Relaxed structures: CsNa2F3

Films of CsNa2F3 with (010) faces were cut to different thicknesses. Each has the bulk's composition, and bare surfaces. Indices refer to the conventional cell of the ordered crystal (Immm). The in-plane lattice was held at the bulk's, and all atoms relaxed.

CsNa2F3 (Immm), relaxed in r2SCAN+SOC:
{"group": "Immm", "cell": {"a": 3.963, "b": 4.529, "c": 11.548}, "sites": [["Cs", "2a", 0, 0, 0], ["F", "2c", 0, 0, 0.5], ["F", "4j", 0, 0.5, 0.2842], ["Na", "4i", 0, 0, 0.3081]]}

The (010) surface of CsNa2F3 (Immm), 4.6 Å film, relaxed in HSE06:
12
Lattice="11.7283 0 0 0 3.9687 0 0 0 15.2842" pbc="T T F"
F 3.304 0 6.444
F 8.424 0 6.444
Cs 5.864 1.984 6.44
Na 2.178 1.984 6.594
Na 9.55 1.984 6.594
F 0 1.984 6.818
F 5.864 0 8.466
Na 3.686 0 8.69
Na 8.042 0 8.69
Cs 0 0 8.844
F 2.56 1.984 8.84
F 9.168 1.984 8.84

The (010) surface of CsNa2F3 (Immm), 4.6 Å film, relaxed in PBEsol:
12
Lattice="11.708 0 0 0 3.878 0 0 0 15.2842" pbc="T T F"
F 3.36 0 6.45
F 8.348 0 6.45
Cs 5.854 1.939 6.472
Na 2.183 1.939 6.577
Na 9.525 1.939 6.577
F 0 1.939 6.785
F 5.854 0 8.499
Na 3.671 0 8.708
Na 8.037 0 8.708
Cs 0 0 8.812
F 2.494 1.939 8.834
F 9.214 1.939 8.834

The (010) surface of CsNa2F3 (Immm), 4.6 Å film, relaxed in r2SCAN:
12
Lattice="11.5471 0 0 0 3.9635 0 0 0 15.2842" pbc="T T F"
F 3.27 0 6.471
F 8.277 0 6.471
Cs 5.774 1.982 6.492
Na 2.164 1.982 6.575
Na 9.383 1.982 6.575
F 0 1.982 6.765
F 5.774 0 8.52
Na 3.61 0 8.709
Na 7.937 0 8.709
Cs 0 0 8.792
F 2.503 1.982 8.814
F 9.044 1.982 8.814

The (010) surface of CsNa2F3 (Immm), 4.6 Å film, relaxed in r2SCAN+SOC:
12
Lattice="11.5477 0 0 0 3.963 0 0 0 15.2842" pbc="T T F"
F 3.272 0 6.472
F 8.276 0 6.472
Cs 5.774 1.981 6.493
Na 2.164 1.981 6.576
Na 9.384 1.981 6.576
F 0 1.981 6.764
F 5.774 0 8.52
Na 3.61 0 8.708
Na 7.938 0 8.708
Cs 0 0 8.792
F 2.502 1.981 8.813
F 9.046 1.981 8.813

The (010) surface of CsNa2F3 (Immm), 6.9 Å film, relaxed in HSE06:
18
Lattice="11.7283 0 0 0 3.9687 0 0 0 17.5683" pbc="T T F"
F 3.425 0 6.477
F 8.303 0 6.477
Cs 5.864 1.984 6.526
F 0 1.984 6.619
Na 2.183 1.984 6.551
Na 9.545 1.984 6.551
Cs 0 0 8.784
Na 3.616 0 8.784
F 5.864 0 8.784
Na 8.113 0 8.784
F 2.605 1.984 8.784
F 9.123 1.984 8.784
F 0 1.984 10.95
Na 2.183 1.984 11.017
Cs 5.864 1.984 11.042
Na 9.545 1.984 11.017
F 3.425 0 11.091
F 8.303 0 11.091

The (010) surface of CsNa2F3 (Immm), 6.9 Å film, relaxed in PBEsol:
18
Lattice="11.708 0 0 0 3.878 0 0 0 17.5683" pbc="T T F"
F 3.468 0 6.482
F 8.24 0 6.482
Na 2.181 1.939 6.543
Cs 5.854 1.939 6.548
Na 9.527 1.939 6.543
F 0 1.939 6.614
Cs 0 0 8.784
Na 3.61 0 8.784
F 5.854 0 8.784
Na 8.098 0 8.784
F 2.537 1.939 8.784
F 9.171 1.939 8.784
F 0 1.939 10.955
Na 2.181 1.939 11.026
Cs 5.854 1.939 11.02
Na 9.527 1.939 11.026
F 3.468 0 11.087
F 8.24 0 11.087

The (010) surface of CsNa2F3 (Immm), 6.9 Å film, relaxed in r2SCAN:
18
Lattice="11.5471 0 0 0 3.9635 0 0 0 17.5683" pbc="T T F"
F 3.368 0 6.506
F 8.179 0 6.506
F 0 1.982 6.626
Na 2.163 1.982 6.561
Cs 5.774 1.982 6.564
Na 9.384 1.982 6.561
Cs 0 0 8.784
Na 3.55 0 8.784
F 5.774 0 8.784
Na 7.997 0 8.784
F 2.576 1.982 8.784
F 8.971 1.982 8.784
F 0 1.982 10.942
Na 2.163 1.982 11.007
Cs 5.774 1.982 11.005
Na 9.384 1.982 11.007
F 3.368 0 11.062
F 8.179 0 11.062

The (010) surface of CsNa2F3 (Immm), 6.9 Å film, relaxed in r2SCAN+SOC:
18
Lattice="11.5477 0 0 0 3.963 0 0 0 17.5683" pbc="T T F"
F 3.369 0 6.506
F 8.179 0 6.506
F 0 1.981 6.626
Na 2.163 1.981 6.561
Cs 5.774 1.981 6.563
Na 9.384 1.981 6.561
Cs 0 0 8.784
Na 3.551 0 8.784
F 5.774 0 8.784
Na 7.997 0 8.784
F 2.576 1.981 8.784
F 8.972 1.981 8.784
F 0 1.981 10.942
Na 2.163 1.981 11.008
Cs 5.774 1.981 11.005
Na 9.384 1.981 11.008
F 3.369 0 11.063
F 8.179 0 11.063

The (010) surface of CsNa2F3 (Immm), 9.1 Å film, relaxed in HSE06:
24
Lattice="11.7283 0 0 0 3.9687 0 0 0 19.8525" pbc="T T F"
F 3.381 0 6.473
F 8.347 0 6.473
Cs 5.864 1.984 6.507
Na 2.183 1.984 6.551
Na 9.546 1.984 6.551
F 0 1.984 6.653
F 5.864 0 8.67
Cs 0 0 8.766
Na 3.616 0 8.773
Na 8.113 0 8.773
F 2.54 1.984 8.797
F 9.189 1.984 8.797
F 3.324 0 11.056
F 8.404 0 11.056
Na 2.249 1.984 11.079
Cs 5.864 1.984 11.086
Na 9.48 1.984 11.079
F 0 1.984 11.183
F 5.864 0 13.2
Cs 0 0 13.346
Na 3.681 0 13.302
Na 8.047 0 13.302
F 2.483 1.984 13.38
F 9.245 1.984 13.38

The (010) surface of CsNa2F3 (Immm), 9.1 Å film, relaxed in PBEsol:
24
Lattice="11.708 0 0 0 3.878 0 0 0 19.8525" pbc="T T F"
F 3.426 0 6.478
F 8.282 0 6.478
Na 2.183 1.939 6.543
Cs 5.854 1.939 6.532
Na 9.525 1.939 6.543
F 0 1.939 6.649
F 5.854 0 8.677
Cs 0 0 8.764
Na 3.615 0 8.778
Na 8.093 0 8.778
F 2.475 1.939 8.797
F 9.233 1.939 8.797
F 3.379 0 11.056
F 8.329 0 11.056
Na 2.239 1.939 11.075
Cs 5.854 1.939 11.088
Na 9.469 1.939 11.075
F 0 1.939 11.175
F 5.854 0 13.203
Cs 0 0 13.321
Na 3.671 0 13.309
Na 8.037 0 13.309
F 2.428 1.939 13.374
F 9.28 1.939 13.374

The (010) surface of CsNa2F3 (Immm), 9.1 Å film, relaxed in r2SCAN:
24
Lattice="11.5471 0 0 0 3.9635 0 0 0 19.8525" pbc="T T F"
F 3.334 0 6.512
F 8.213 0 6.512
Na 2.165 1.982 6.569
Cs 5.774 1.982 6.561
Na 9.382 1.982 6.569
F 0 1.982 6.666
F 5.774 0 8.706
Cs 0 0 8.777
Na 3.554 0 8.791
Na 7.993 0 8.791
F 2.518 1.982 8.802
F 9.029 1.982 8.802
F 3.256 0 11.05
F 8.291 0 11.05
F 0 1.982 11.146
Na 2.22 1.982 11.062
Cs 5.774 1.982 11.075
Na 9.327 1.982 11.062
F 5.774 0 13.186
Cs 0 0 13.292
Na 3.609 0 13.284
Na 7.938 0 13.284
F 2.44 1.982 13.341
F 9.107 1.982 13.341

The (010) surface of CsNa2F3 (Immm), 9.1 Å film, relaxed in r2SCAN+SOC:
24
Lattice="11.5477 0 0 0 3.963 0 0 0 19.8525" pbc="T T F"
F 3.335 0 6.514
F 8.213 0 6.514
Na 2.165 1.981 6.571
Cs 5.774 1.981 6.561
Na 9.383 1.981 6.571
F 0 1.981 6.668
F 5.774 0 8.706
Cs 0 0 8.779
Na 3.554 0 8.791
Na 7.994 0 8.791
F 2.517 1.981 8.803
F 9.031 1.981 8.803
F 3.257 0 11.049
F 8.291 0 11.049
F 0 1.981 11.146
Na 2.22 1.981 11.062
Cs 5.774 1.981 11.073
Na 9.328 1.981 11.062
F 5.774 0 13.184
Cs 0 0 13.292
Na 3.609 0 13.282
Na 7.939 0 13.282
F 2.439 1.981 13.338
F 9.109 1.981 13.338

The (010) surface of CsNa2F3 (Immm), 11.4 Å film, relaxed in HSE06:
30
Lattice="11.7283 0 0 0 3.9687 0 0 0 22.1366" pbc="T T F"
F 3.396 0 6.471
F 8.333 0 6.471
Na 2.184 1.984 6.549
Cs 5.864 1.984 6.51
Na 9.545 1.984 6.549
F 0 1.984 6.635
F 5.864 0 8.703
Cs 0 0 8.763
Na 3.619 0 8.771
Na 8.109 0 8.771
F 2.569 1.984 8.793
F 9.159 1.984 8.793
F 3.397 0 11.068
F 8.331 0 11.068
F 0 1.984 11.068
Na 2.248 1.984 11.068
Cs 5.864 1.984 11.068
Na 9.48 1.984 11.068
F 2.569 1.984 13.343
F 9.159 1.984 13.343
Cs 0 0 13.373
Na 3.619 0 13.365
F 5.864 0 13.434
Na 8.109 0 13.365
F 0 1.984 15.502
Na 2.184 1.984 15.587
Cs 5.864 1.984 15.627
Na 9.545 1.984 15.587
F 3.396 0 15.666
F 8.333 0 15.666

The (010) surface of CsNa2F3 (Immm), 11.4 Å film, relaxed in PBEsol:
30
Lattice="11.708 0 0 0 3.878 0 0 0 22.1366" pbc="T T F"
F 3.441 0 6.479
F 8.267 0 6.479
Na 2.183 1.939 6.544
Cs 5.854 1.939 6.539
Na 9.525 1.939 6.544
F 0 1.939 6.635
F 5.854 0 8.716
Cs 0 0 8.767
Na 3.616 0 8.778
Na 8.092 0 8.778
F 2.504 1.939 8.795
F 9.204 1.939 8.795
F 3.445 0 11.068
F 8.263 0 11.068
F 0 1.939 11.068
Na 2.233 1.939 11.068
Cs 5.854 1.939 11.068
Na 9.475 1.939 11.068
F 2.504 1.939 13.341
F 9.204 1.939 13.341
Cs 0 0 13.369
Na 3.616 0 13.359
F 5.854 0 13.42
Na 8.092 0 13.359
F 0 1.939 15.502
Na 2.183 1.939 15.593
Cs 5.854 1.939 15.597
Na 9.525 1.939 15.593
F 3.441 0 15.658
F 8.267 0 15.658

The (010) surface of CsNa2F3 (Immm), 11.4 Å film, relaxed in r2SCAN:
30
Lattice="11.5471 0 0 0 3.9635 0 0 0 22.1366" pbc="T T F"
F 3.345 0 6.521
F 8.202 0 6.521
Na 2.165 1.982 6.579
Cs 5.774 1.982 6.575
Na 9.382 1.982 6.579
F 0 1.982 6.662
F 5.774 0 8.746
Cs 0 0 8.786
Na 3.554 0 8.799
Na 7.993 0 8.799
F 2.541 1.982 8.811
F 9.006 1.982 8.811
F 3.32 0 11.068
F 8.228 0 11.068
F 0 1.982 11.068
Na 2.216 1.982 11.068
Cs 5.774 1.982 11.068
Na 9.331 1.982 11.068
Na 3.554 0 13.338
Na 7.993 0 13.338
F 2.541 1.982 13.325
F 9.006 1.982 13.325
Cs 0 0 13.35
F 5.774 0 13.391
F 0 1.982 15.475
F 3.345 0 15.615
F 8.202 0 15.615
Na 2.165 1.982 15.558
Cs 5.774 1.982 15.561
Na 9.382 1.982 15.558

The (010) surface of CsNa2F3 (Immm), 11.4 Å film, relaxed in r2SCAN+SOC:
30
Lattice="11.5477 0 0 0 3.963 0 0 0 22.1366" pbc="T T F"
F 3.346 0 6.525
F 8.201 0 6.525
Na 2.165 1.981 6.581
Cs 5.774 1.981 6.578
Na 9.383 1.981 6.581
F 0 1.981 6.663
F 5.774 0 8.748
Cs 0 0 8.787
Na 3.554 0 8.8
Na 7.993 0 8.8
F 2.54 1.981 8.812
F 9.007 1.981 8.812
F 3.32 0 11.068
F 8.228 0 11.068
F 0 1.981 11.068
Na 2.216 1.981 11.068
Cs 5.774 1.981 11.068
Na 9.332 1.981 11.068
Cs 0 0 13.349
Na 3.554 0 13.337
Na 7.993 0 13.337
F 2.54 1.981 13.324
F 9.007 1.981 13.324
F 5.774 0 13.389
F 0 1.981 15.474
F 3.346 0 15.612
F 8.201 0 15.612
Na 2.165 1.981 15.556
Cs 5.774 1.981 15.559
Na 9.383 1.981 15.556
